Relaxed structures: Cmcm CrB(010) on Pmn21 Te2SO7(010)

10 cells of CrB(010) on 2 of Te2SO7(010), with [301] along [100]; the film is strained by +0.3% and −3.9% in the plane and +1.1% along its normal. The learned potential PET-MAD placed the film on the substrate, for up to three pairs of terminations. DFT then relaxed up to 6 Å on each side of the interface, with the rest of the substrate held and the rest of the film rigid, and the same atoms of each slab alone.

The interface (60 B, 60 Cr, 84 O, 12 S and 24 Te atoms), relaxed in r2SCAN+rVV10:
240
Lattice="0 8.8242 0 -9.1958 0 0 0 0 48" pbc="T T F"
O -8.877 4.415 6.836
O -4.279 4.415 6.836
S -4.868 4.416 8.123
S -0.27 4.416 8.123
O -5.733 3.195 8.338
O -1.135 3.195 8.338
O -5.73 5.638 8.341
O -1.132 5.638 8.341
O -8.465 4.413 9.254
O -3.867 4.413 9.254
Te -6.893 2.673 10.107
Te -2.295 2.673 10.107
Te -6.9 6.148 10.115
Te -2.302 6.148 10.115
O -5.221 1.97 10.722
O -0.623 1.97 10.722
O -5.231 6.855 10.729
O -0.633 6.855 10.729
O -6.379 4.411 10.776
O -1.781 4.411 10.776
O -7.51 2.403 12.03
O -2.912 2.403 12.03
O -7.518 6.41 12.036
O -2.92 6.41 12.036
O -8.683 8.822 12.066
O -4.085 8.822 12.066
Te -4.602 1.777 12.636
Te -0.004 1.777 12.636
Te -4.606 7.047 12.642
Te -0.009 7.047 12.642
O -9.06 4.412 13.633
O -4.462 4.412 13.633
O -6.175 0 13.763
O -1.577 0 13.763
O -8.094 1.22 14.554
O -3.496 1.22 14.554
O -8.094 7.604 14.554
O -3.496 7.604 14.554
S -7.258 0 14.759
S -2.66 0 14.759
S -4.959 4.412 15.004
S -0.361 4.412 15.004
O -5.795 3.192 15.209
O -1.197 3.192 15.209
O -5.795 5.632 15.209
O -1.197 5.632 15.209
O -8.473 4.412 16
O -3.876 4.412 16
O -6.761 0 16.13
O -2.163 0 16.13
Te -6.914 2.643 17.107
Te -2.316 2.643 17.107
Te -6.914 6.181 17.107
Te -2.316 6.181 17.107
O -5.194 2.091 17.692
O -0.596 2.091 17.692
O -6.479 4.412 17.716
O -1.881 4.412 17.716
O -5.194 6.733 17.692
O -0.596 6.733 17.692
O -8.778 0 18.977
O -4.18 0 18.977
O -7.493 2.321 19.002
O -2.895 2.321 19.002
O -7.493 6.503 19.002
O -2.895 6.503 19.002
Te -4.615 1.769 19.587
Te -0.017 1.769 19.587
Te -4.615 7.055 19.587
Te -0.017 7.055 19.587
O -9.06 4.412 20.564
O -4.462 4.412 20.564
O -6.175 0 20.694
O -1.577 0 20.694
O -8.094 1.22 21.484
O -3.496 1.22 21.484
O -8.094 7.604 21.484
O -3.496 7.604 21.484
S -7.258 0 21.689
S -2.66 0 21.689
S -4.959 4.412 21.935
S -0.361 4.412 21.935
O -5.795 3.192 22.14
O -1.197 3.192 22.14
O -5.795 5.632 22.14
O -1.197 5.632 22.14
O -8.473 4.412 22.931
O -3.876 4.412 22.931
O -6.73 0.006 23.036
O -2.178 8.805 23.071
Te -2.379 6.193 23.834
Te -7.019 5.841 24.007
Te -2.222 2.675 24.287
O -0.67 6.97 24.311
Te -7.534 1.973 24.668
O -1.863 4.57 24.698
O -5.334 6.859 24.705
O -5.543 1.542 24.775
O -6.491 4.27 24.771
O -0.649 2.176 25.1
O -8.037 0.069 25.157
O -2.876 6.839 25.849
O -7.916 6.252 25.919
O -3.347 2.639 25.963
Te -9.159 7.648 25.953
Te -4.647 6.979 26.43
Te -5.071 1.944 26.549
O -7.203 2.253 26.516
O -4.616 0.008 26.868
O -1.858 0.748 27.66
O -7.288 8.038 27.686
S -2.132 0.679 29.046
S -7.124 8.042 29.1
O -3.225 1.607 29.503
O -6.041 7.098 29.525
O -2.486 8.121 29.522
O -6.794 0.591 29.58
Te -0.059 4.318 29.591
O -0.835 1.102 29.834
O -8.442 7.582 29.781
Cr -3.704 1.662 31.427
Cr -0.954 2.517 31.395
Cr -1.884 5.188 31.445
Cr -8.383 6.142 31.393
Cr -2.803 7.875 31.442
Cr -0.073 8.749 31.38
Cr -6.537 0.79 31.483
Cr -7.453 3.464 31.451
Cr -4.671 4.329 31.495
Cr -5.633 6.998 31.453
B -3.748 6.109 31.949
B -5.59 2.552 31.96
B -2.815 3.434 31.989
B -6.526 5.222 31.991
B -1.004 6.984 32.037
B -4.669 8.742 32.017
B -1.914 0.782 32.116
B -8.337 1.678 32.055
B -0.073 4.329 32.101
B -7.43 7.875 32.122
B -3.31 0.346 33.031
B -6.952 2.135 33.029
B -4.212 2.993 32.994
B -1.465 3.884 33.03
B -7.879 4.775 33.028
B -5.127 5.663 32.997
B -2.391 6.527 33.01
B -6.032 8.31 33.046
B -0.531 1.242 33.062
B -8.816 7.413 33.059
Cr -7.898 0.368 33.71
Cr -5.125 1.252 33.711
Cr -2.381 2.125 33.703
Cr -8.807 3 33.704
Cr -6.04 3.891 33.696
Cr -3.302 4.768 33.692
Cr -0.54 5.659 33.7
Cr -6.964 6.53 33.706
Cr -4.211 7.406 33.708
Cr -1.45 8.286 33.703
Cr -3.293 0.359 35.315
Cr -0.536 1.241 35.318
Cr -6.966 2.125 35.317
Cr -4.218 3.005 35.304
Cr -1.455 3.89 35.308
Cr -7.891 4.767 35.308
Cr -5.127 5.651 35.305
Cr -2.38 6.531 35.313
Cr -8.81 7.415 35.318
Cr -6.052 8.297 35.318
B -7.891 0.357 35.967
B -5.133 1.239 35.967
B -2.374 2.122 35.967
B -8.811 3.004 35.967
B -6.052 3.887 35.967
B -3.293 4.769 35.967
B -0.535 5.652 35.967
B -6.972 6.534 35.967
B -4.213 7.416 35.967
B -1.454 8.299 35.967
B -6.512 0.798 36.982
B -3.753 1.681 36.982
B -0.995 2.563 36.982
B -7.432 3.446 36.982
B -4.673 4.328 36.982
B -1.914 5.21 36.982
B -8.351 6.093 36.982
B -5.593 6.975 36.982
B -2.834 7.858 36.982
B -0.075 8.74 36.982
Cr -1.913 0.799 37.626
Cr -8.35 1.681 37.626
Cr -5.591 2.563 37.626
Cr -2.833 3.446 37.626
Cr -0.074 4.328 37.626
Cr -6.511 5.211 37.626
Cr -3.752 6.093 37.626
Cr -0.994 6.976 37.626
Cr -7.431 7.858 37.626
Cr -4.672 8.74 37.626
Cr -6.511 0.8 39.224
Cr -3.752 1.682 39.224
Cr -0.994 2.564 39.224
Cr -7.431 3.447 39.224
Cr -4.672 4.329 39.224
Cr -1.913 5.212 39.224
Cr -8.35 6.094 39.224
Cr -5.591 6.976 39.224
Cr -2.833 7.859 39.224
Cr -0.074 8.741 39.224
B -1.914 0.798 39.892
B -8.351 1.68 39.892
B -5.592 2.563 39.892
B -2.833 3.445 39.892
B -0.075 4.327 39.892
B -6.512 5.21 39.892
B -3.753 6.092 39.892
B -0.994 6.975 39.892
B -7.431 7.857 39.892
B -4.673 8.74 39.892
B -3.291 0.355 40.97
B -0.533 1.237 40.97
B -6.97 2.12 40.97
B -4.211 3.002 40.97
B -1.452 3.884 40.97
B -7.889 4.767 40.97
B -5.131 5.649 40.97
B -2.372 6.532 40.97
B -8.809 7.414 40.97
B -6.05 8.296 40.97
Cr -7.89 0.356 41.436
Cr -5.131 1.238 41.436
Cr -2.372 2.12 41.436
Cr -8.809 3.003 41.436
Cr -6.051 3.885 41.436
Cr -3.292 4.768 41.436
Cr -0.533 5.65 41.436
Cr -6.97 6.532 41.436
Cr -4.212 7.415 41.436
Cr -1.453 8.297 41.436

The strained slab of Cmcm CrB(010) alone (60 B and 60 Cr atoms), relaxed in r2SCAN+rVV10:
120
Lattice="0 8.8242 0 -9.1958 0 0 0 0 23.04" pbc="T T F"
Cr -6.66 0.764 6.554
Cr -3.901 1.647 6.554
Cr -1.142 2.529 6.554
Cr -7.579 3.412 6.554
Cr -4.821 4.294 6.554
Cr -2.062 5.176 6.554
Cr -8.499 6.059 6.554
Cr -5.74 6.941 6.554
Cr -2.981 7.823 6.554
Cr -0.223 8.706 6.554
B -2.062 0.764 7.026
B -8.499 1.647 7.025
B -5.74 2.529 7.025
B -2.981 3.411 7.025
B -0.223 4.294 7.025
B -6.66 5.176 7.025
B -3.901 6.059 7.025
B -1.142 6.941 7.025
B -7.579 7.823 7.025
B -4.821 8.706 7.025
B -3.441 0.323 8.075
B -0.682 1.205 8.075
B -7.119 2.088 8.075
B -4.361 2.97 8.075
B -1.602 3.853 8.075
B -8.039 4.735 8.075
B -5.28 5.617 8.075
B -2.522 6.5 8.075
B -8.959 7.382 8.075
B -6.2 8.265 8.075
Cr -8.039 0.323 8.759
Cr -5.28 1.205 8.759
Cr -2.522 2.088 8.759
Cr -8.959 2.97 8.759
Cr -6.2 3.853 8.76
Cr -3.441 4.735 8.76
Cr -0.682 5.617 8.76
Cr -7.12 6.5 8.759
Cr -4.361 7.382 8.759
Cr -1.602 8.265 8.759
Cr -3.441 0.323 10.362
Cr -0.683 1.205 10.362
Cr -7.12 2.088 10.362
Cr -4.361 2.97 10.362
Cr -1.602 3.853 10.362
Cr -8.039 4.735 10.362
Cr -5.28 5.617 10.362
Cr -2.522 6.5 10.362
Cr -8.959 7.382 10.362
Cr -6.2 8.265 10.362
B -8.039 0.323 11.014
B -5.28 1.205 11.014
B -2.522 2.088 11.014
B -8.959 2.97 11.014
B -6.2 3.852 11.014
B -3.441 4.735 11.014
B -0.683 5.617 11.014
B -7.12 6.5 11.014
B -4.361 7.382 11.014
B -1.602 8.264 11.014
B -6.66 0.764 12.029
B -3.901 1.647 12.029
B -1.143 2.529 12.029
B -7.58 3.412 12.029
B -4.821 4.294 12.029
B -2.062 5.176 12.029
B -8.499 6.059 12.029
B -5.74 6.941 12.029
B -2.982 7.824 12.029
B -0.223 8.706 12.029
Cr -2.061 0.764 12.673
Cr -8.498 1.647 12.673
Cr -5.739 2.529 12.673
Cr -2.981 3.412 12.673
Cr -0.222 4.294 12.673
Cr -6.659 5.177 12.673
Cr -3.9 6.059 12.673
Cr -1.141 6.941 12.673
Cr -7.579 7.824 12.673
Cr -4.82 8.706 12.673
Cr -6.659 0.765 14.271
Cr -3.9 1.648 14.271
Cr -1.141 2.53 14.271
Cr -7.578 3.413 14.271
Cr -4.82 4.295 14.271
Cr -2.061 5.178 14.271
Cr -8.498 6.06 14.271
Cr -5.739 6.942 14.271
Cr -2.98 7.825 14.271
Cr -0.222 8.707 14.271
B -2.062 0.764 14.939
B -8.499 1.646 14.939
B -5.74 2.528 14.939
B -2.981 3.411 14.939
B -0.222 4.293 14.939
B -6.66 5.176 14.939
B -3.901 6.058 14.939
B -1.142 6.941 14.939
B -7.579 7.823 14.939
B -4.82 8.705 14.939
B -3.439 0.321 16.018
B -0.68 1.203 16.018
B -7.117 2.085 16.018
B -4.359 2.968 16.018
B -1.6 3.85 16.018
B -8.037 4.733 16.018
B -5.278 5.615 16.018
B -2.519 6.497 16.018
B -8.957 7.38 16.018
B -6.198 8.262 16.018
Cr -8.038 0.321 16.483
Cr -5.279 1.204 16.483
Cr -2.52 2.086 16.483
Cr -8.957 2.969 16.483
Cr -6.199 3.851 16.483
Cr -3.44 4.733 16.483
Cr -0.681 5.616 16.483
Cr -7.118 6.498 16.483
Cr -4.359 7.381 16.483
Cr -1.601 8.263 16.483

The interface (60 B, 60 Cr, 84 O, 12 S and 24 Te atoms), relaxed in r2SCAN+rVV10:
240
Lattice="0 8.8242 0 -9.1958 0 0 0 0 50.4" pbc="T T F"
O -8.877 4.415 7.614
O -4.279 4.415 7.614
S -4.868 4.416 8.902
S -0.27 4.416 8.902
O -5.733 3.195 9.117
O -1.135 3.195 9.117
O -5.73 5.638 9.119
O -1.132 5.638 9.119
O -8.465 4.413 10.033
O -3.867 4.413 10.033
Te -6.893 2.673 10.885
Te -2.295 2.673 10.885
Te -6.9 6.148 10.893
Te -2.302 6.148 10.893
O -5.221 1.97 11.5
O -0.623 1.97 11.5
O -5.231 6.855 11.507
O -0.633 6.855 11.507
O -6.379 4.411 11.555
O -1.781 4.411 11.555
O -7.51 2.403 12.809
O -2.912 2.403 12.809
O -7.518 6.41 12.815
O -2.92 6.41 12.815
O -8.683 8.822 12.845
O -4.085 8.822 12.845
Te -4.602 1.777 13.415
Te -0.004 1.777 13.415
Te -4.606 7.047 13.42
Te -0.009 7.047 13.42
O -9.06 4.412 14.412
O -4.462 4.412 14.412
O -6.175 0 14.542
O -1.577 0 14.542
O -8.094 1.22 15.332
O -3.496 1.22 15.332
O -8.094 7.604 15.332
O -3.496 7.604 15.332
S -7.258 0 15.537
S -2.66 0 15.537
S -4.959 4.412 15.783
S -0.361 4.412 15.783
O -5.795 3.192 15.988
O -1.197 3.192 15.988
O -5.795 5.632 15.988
O -1.197 5.632 15.988
O -8.473 4.412 16.779
O -3.876 4.412 16.779
O -6.761 0 16.908
O -2.163 0 16.908
Te -6.914 2.643 17.886
Te -2.316 2.643 17.886
Te -6.914 6.181 17.886
Te -2.316 6.181 17.886
O -5.194 2.091 18.471
O -0.596 2.091 18.471
O -6.479 4.412 18.495
O -1.881 4.412 18.495
O -5.194 6.733 18.471
O -0.596 6.733 18.471
O -8.778 0 19.756
O -4.18 0 19.756
O -7.493 2.321 19.78
O -2.895 2.321 19.78
O -7.493 6.503 19.78
O -2.895 6.503 19.78
Te -4.615 1.769 20.365
Te -0.017 1.769 20.365
Te -4.615 7.055 20.365
Te -0.017 7.055 20.365
O -9.06 4.412 21.343
O -4.462 4.412 21.343
O -6.175 0 21.472
O -1.577 0 21.472
O -8.094 1.22 22.263
O -3.496 1.22 22.263
O -8.094 7.604 22.263
O -3.496 7.604 22.263
S -7.258 0 22.468
S -2.66 0 22.468
S -4.959 4.412 22.714
S -0.361 4.412 22.714
O -5.795 3.192 22.919
O -1.197 3.192 22.919
O -5.795 5.632 22.919
O -1.197 5.632 22.919
O -8.473 4.412 23.709
O -3.876 4.412 23.709
O -6.764 0 23.844
O -2.163 8.822 23.842
Te -6.907 2.64 24.831
Te -2.324 2.643 24.823
Te -6.906 6.18 24.829
Te -2.328 6.178 24.829
O -5.202 2.047 25.428
O -0.623 2.017 25.436
O -6.398 4.41 25.4
O -1.804 4.411 25.396
O -5.204 6.777 25.428
O -0.627 6.802 25.443
O -4.119 0.003 26.684
O -7.516 2.441 26.749
O -2.915 2.446 26.735
O -7.517 6.371 26.747
O -2.92 6.378 26.742
O -8.652 8.817 26.714
Te -4.596 1.765 27.328
Te -0.012 1.757 27.312
Te -4.6 7.066 27.329
Te -0.01 7.053 27.315
O -1.633 8.818 28.059
O -6.196 0.014 28.182
O -3.42 1.225 29.125
O -3.437 7.611 29.132
S -2.559 0 29.24
O -8.013 1.204 29.241
O -7.976 7.591 29.248
S -7.167 8.821 29.31
O -6.329 0.027 30.547
O -1.805 0 30.455
B -6.584 0.001 32.089
B -3.845 0.891 32.409
B -1.039 1.791 32.426
B -7.492 2.639 32.372
B -4.741 3.521 32.395
B -1.973 4.412 32.379
B -8.403 5.302 32.395
B -5.653 6.183 32.371
B -2.904 7.033 32.421
B -0.098 7.93 32.413
Cr -1.973 8.823 32.703
Cr -8.414 0.885 32.877
Cr -5.657 1.77 32.873
Cr -2.896 2.655 32.86
Cr -0.127 3.538 32.852
Cr -6.573 4.412 32.854
Cr -3.82 5.284 32.852
Cr -1.05 6.168 32.863
Cr -7.486 7.056 32.867
Cr -4.723 7.935 32.88
Cr -3.807 0.879 34.517
Cr -1.065 1.759 34.523
Cr -7.491 2.645 34.513
Cr -4.737 3.527 34.522
Cr -1.975 4.411 34.514
Cr -8.408 5.294 34.524
Cr -5.653 6.177 34.512
Cr -2.886 7.064 34.52
Cr -0.143 7.942 34.519
Cr -6.57 8.823 34.463
B -8.415 0.88 35.145
B -5.649 1.759 35.148
B -2.894 2.646 35.149
B -0.136 3.526 35.145
B -6.572 4.411 35.149
B -3.813 5.296 35.145
B -1.055 6.175 35.15
B -7.495 7.063 35.145
B -4.73 7.941 35.148
B -1.975 8.823 35.139
B -0.598 0.439 36.169
B -7.031 1.319 36.159
B -4.272 2.202 36.172
B -1.514 3.086 36.17
B -7.953 3.968 36.172
B -5.192 4.854 36.172
B -2.435 5.736 36.17
B -8.872 6.62 36.172
B -6.114 7.503 36.159
B -3.351 8.383 36.17
Cr -5.199 0.437 36.803
Cr -2.434 1.323 36.813
Cr -8.87 2.203 36.809
Cr -6.112 3.084 36.807
Cr -3.353 3.971 36.809
Cr -0.596 4.85 36.809
Cr -7.032 5.737 36.807
Cr -4.275 6.619 36.809
Cr -1.516 7.499 36.812
Cr -7.945 8.385 36.803
Cr -0.595 0.44 38.439
Cr -7.032 1.323 38.439
Cr -4.274 2.205 38.439
Cr -1.515 3.087 38.439
Cr -7.952 3.97 38.439
Cr -5.193 4.852 38.439
Cr -2.434 5.735 38.439
Cr -8.871 6.617 38.439
Cr -6.113 7.5 38.439
Cr -3.354 8.382 38.439
B -5.194 0.44 39.074
B -2.435 1.322 39.074
B -8.872 2.204 39.074
B -6.113 3.087 39.074
B -3.355 3.969 39.074
B -0.596 4.852 39.074
B -7.033 5.734 39.074
B -4.274 6.617 39.074
B -1.515 7.499 39.074
B -7.952 8.381 39.074
B -3.814 0.88 40.123
B -1.055 1.762 40.123
B -7.492 2.645 40.123
B -4.733 3.527 40.123
B -1.975 4.41 40.123
B -8.412 5.292 40.123
B -5.653 6.175 40.123
B -2.894 7.057 40.123
B -0.136 7.939 40.123
B -6.573 8.822 40.123
Cr -8.412 0.88 40.708
Cr -5.653 1.762 40.708
Cr -2.894 2.645 40.708
Cr -0.136 3.527 40.708
Cr -6.573 4.41 40.708
Cr -3.814 5.292 40.708
Cr -1.055 6.175 40.708
Cr -7.492 7.057 40.708
Cr -4.734 7.939 40.708
Cr -1.975 8.822 40.708
Cr -6.569 0 42.406
Cr -3.81 0.882 42.406
Cr -1.051 1.764 42.406
Cr -7.488 2.647 42.406
Cr -4.729 3.529 42.406
Cr -1.971 4.412 42.406
Cr -8.408 5.294 42.406
Cr -5.649 6.177 42.406
Cr -2.89 7.059 42.406
Cr -0.131 7.941 42.406
B -1.971 0 42.814
B -8.409 0.882 42.814
B -5.65 1.764 42.814
B -2.891 2.647 42.814
B -0.132 3.529 42.814
B -6.569 4.412 42.814
B -3.811 5.294 42.814
B -1.052 6.177 42.814
B -7.489 7.059 42.814
B -4.73 7.941 42.814

The strained slab of Cmcm CrB(010) alone (60 B and 60 Cr atoms), relaxed in r2SCAN+rVV10:
120
Lattice="0 8.8242 0 -9.1958 0 0 0 0 24" pbc="T T F"
B -6.572 0.007 6.755
B -3.813 0.89 6.755
B -1.054 1.772 6.755
B -7.492 2.655 6.755
B -4.733 3.537 6.755
B -1.974 4.419 6.755
B -8.411 5.302 6.755
B -5.652 6.184 6.755
B -2.894 7.067 6.755
B -0.135 7.949 6.755
Cr -1.974 0.007 7.219
Cr -8.411 0.89 7.219
Cr -5.652 1.772 7.219
Cr -2.893 2.655 7.219
Cr -0.135 3.537 7.219
Cr -6.572 4.419 7.219
Cr -3.813 5.302 7.219
Cr -1.054 6.184 7.219
Cr -7.491 7.067 7.219
Cr -4.732 7.949 7.219
Cr -6.573 0.007 8.886
Cr -3.814 0.889 8.886
Cr -1.055 1.772 8.886
Cr -7.492 2.654 8.886
Cr -4.733 3.537 8.886
Cr -1.975 4.419 8.886
Cr -8.412 5.302 8.886
Cr -5.653 6.184 8.886
Cr -2.894 7.066 8.886
Cr -0.136 7.949 8.886
B -1.975 0.007 9.515
B -8.412 0.889 9.515
B -5.653 1.772 9.515
B -2.894 2.654 9.515
B -0.135 3.537 9.515
B -6.572 4.419 9.515
B -3.814 5.302 9.515
B -1.055 6.184 9.515
B -7.492 7.066 9.515
B -4.733 7.949 9.515
B -0.595 0.448 10.538
B -7.032 1.331 10.538
B -4.274 2.213 10.538
B -1.515 3.096 10.538
B -7.952 3.978 10.538
B -5.193 4.86 10.538
B -2.434 5.743 10.538
B -8.871 6.625 10.538
B -6.113 7.508 10.538
B -3.354 8.39 10.538
Cr -5.193 0.448 11.178
Cr -2.434 1.331 11.178
Cr -8.871 2.213 11.178
Cr -6.113 3.096 11.178
Cr -3.354 3.978 11.178
Cr -0.595 4.86 11.178
Cr -7.032 5.743 11.178
Cr -4.273 6.625 11.178
Cr -1.515 7.508 11.178
Cr -7.952 8.39 11.178
Cr -0.595 0.448 12.808
Cr -7.032 1.331 12.808
Cr -4.274 2.213 12.808
Cr -1.515 3.096 12.808
Cr -7.952 3.978 12.808
Cr -5.193 4.861 12.808
Cr -2.434 5.743 12.808
Cr -8.871 6.625 12.808
Cr -6.113 7.508 12.808
Cr -3.354 8.39 12.808
B -5.194 0.448 13.443
B -2.435 1.33 13.443
B -8.872 2.213 13.443
B -6.113 3.095 13.443
B -3.355 3.977 13.443
B -0.596 4.86 13.443
B -7.033 5.742 13.443
B -4.274 6.625 13.443
B -1.515 7.507 13.443
B -7.952 8.39 13.443
B -6.573 0.006 14.491
B -3.814 0.888 14.491
B -1.055 1.771 14.491
B -7.492 2.653 14.491
B -4.733 3.536 14.491
B -1.975 4.418 14.491
B -8.412 5.301 14.491
B -5.653 6.183 14.491
B -2.894 7.065 14.491
B -0.136 7.948 14.491
Cr -1.975 0.006 15.077
Cr -8.412 0.888 15.077
Cr -5.653 1.771 15.077
Cr -2.894 2.653 15.077
Cr -0.136 3.536 15.077
Cr -6.573 4.418 15.077
Cr -3.814 5.3 15.077
Cr -1.055 6.183 15.077
Cr -7.492 7.065 15.077
Cr -4.734 7.948 15.077
Cr -6.569 0.008 16.775
Cr -3.81 0.89 16.775
Cr -1.051 1.773 16.775
Cr -7.488 2.655 16.775
Cr -4.729 3.538 16.775
Cr -1.971 4.42 16.775
Cr -8.408 5.303 16.775
Cr -5.649 6.185 16.775
Cr -2.89 7.067 16.775
Cr -0.131 7.95 16.775
B -1.971 0.008 17.183
B -8.409 0.89 17.183
B -5.65 1.773 17.183
B -2.891 2.655 17.183
B -0.132 3.538 17.183
B -6.569 4.42 17.183
B -3.811 5.302 17.183
B -1.052 6.185 17.183
B -7.489 7.067 17.183
B -4.73 7.95 17.183
